Relaxed point defects in BeIn2S4 (I-4)

Each is one defect in a periodic cell, named by the atoms that it adds and removes. Nearby atoms may have rearranged, and its site needn't be the most stable one. Unless it was free, the lattice is the bulk crystal's, which may come from another functional.

Cd in place of one In atom (Be8CdIn15S32, charge -1), loosely relaxed in r2SCAN+rVV10:
56
Lattice="-10.5846 0 0 0 -10.5846 0 -5.2923 -5.2923 10.9524" pbc="T T T"
Be -10.582 -10.586 0.025
Be -5.291 -10.585 0.009
Be -10.583 -5.294 0.015
S -9.31 -9.503 1.345
S -4.007 -9.507 1.321
S -6.567 -6.367 1.325
S -1.275 -6.367 1.332
S -9.307 -4.219 1.334
S -4.016 -4.217 1.329
S -6.577 -1.078 1.316
S -1.272 -1.083 1.339
In -5.28 -7.935 2.736
In -5.302 -2.643 2.736
In -10.626 -7.964 2.781
In -10.541 -2.619 2.779
S -8.941 -11.974 4.125
S -12.226 -9.195 4.126
S -9.006 -6.673 4.146
S -3.721 -6.648 4.142
S -12.162 -3.911 4.146
S -6.862 -3.934 4.138
S -3.722 -11.977 4.154
S -6.86 -9.19 4.153
Be -13.223 -13.242 5.518
Cd -10.586 -10.587 5.467
In -5.293 -10.586 5.467
Be -7.938 -7.935 5.516
Be -2.646 -7.948 5.461
In -10.583 -5.293 5.458
In -5.294 -5.293 5.463
Be -7.931 -2.642 5.456
S -11.962 -12.23 6.836
S -6.655 -12.157 6.812
S -3.927 -9.014 6.808
S -9.207 -8.941 6.828
S -11.956 -6.859 6.803
S -6.627 -6.861 6.82
S -9.208 -3.724 6.797
S -3.955 -3.725 6.814
In -13.209 -10.63 8.164
In -7.962 -10.537 8.162
In -13.232 -5.281 8.202
In -7.936 -5.298 8.201
S -11.661 -14.609 9.635
S -6.363 -14.616 9.63
S -14.809 -11.845 9.628
S -9.504 -11.84 9.612
S -11.665 -9.33 9.613
S -6.362 -9.324 9.627
S -14.805 -6.551 9.628
S -9.508 -6.558 9.633
In -13.246 -13.226 10.949
In -7.932 -13.215 10.936
Be -10.582 -10.586 10.949
In -13.237 -7.955 10.933
In -7.925 -7.943 10.947

Cd in place of one In atom (Be8CdIn15S32, charge +1), loosely relaxed in r2SCAN+rVV10:
56
Lattice="-10.5846 0 0 0 -10.5846 0 -5.2923 -5.2923 10.9524" pbc="T T T"
In -7.944 -2.651 0.025
In -2.649 -2.634 0.025
Be -5.264 -5.248 0.066
Be -5.318 -0.041 0.073
S -9.914 -8.75 1.012
S -0.677 -7.116 1.034
S -9.308 -4.262 1.337
S -1.277 -1.02 1.323
S -4.022 -9.551 1.374
S -6.563 -6.32 1.362
S -3.971 -4.221 1.391
S -6.618 -1.066 1.391
In -10.588 -2.638 2.713
In -5.294 -7.932 2.751
In -5.298 -2.645 2.781
Cd -10.537 -8 3.475
S -9.003 -11.961 4.125
S -6.888 -9.194 4.146
S -3.695 -6.678 4.144
S -12.176 -3.91 4.113
S -3.725 -11.961 4.177
S -6.865 -3.919 4.179
S -12.313 -9.376 4.276
S -8.846 -6.516 4.263
Be -7.943 -13.231 5.493
In -10.586 -10.661 5.509
In -5.302 -10.568 5.48
Be -2.693 -7.968 5.528
Be -7.882 -7.91 5.532
In -5.284 -5.312 5.483
In -10.59 -5.235 5.47
Be -13.232 -2.653 5.492
S -6.655 -12.16 6.812
S -9.217 -9.02 6.803
S -11.943 -6.861 6.798
S -9.262 -3.669 6.834
S -3.932 -3.719 6.811
S -11.928 -12.219 6.858
S -4.004 -8.95 6.86
S -6.585 -6.919 6.873
In -13.117 -10.459 8.099
In -8.068 -5.406 8.096
In -7.924 -10.583 8.203
In -13.231 -5.289 8.192
S -6.469 -14.669 9.412
S -14.716 -11.779 9.418
S -11.659 -14.646 9.673
S -9.51 -11.81 9.671
S -6.382 -9.381 9.711
S -11.621 -9.274 9.658
S -9.557 -6.595 9.66
S -14.783 -6.485 9.7
In -8.052 -13.412 10.793
In -13.117 -13.036 10.779
Be -15.693 -10.617 10.829
Be -5.485 -5.259 10.807
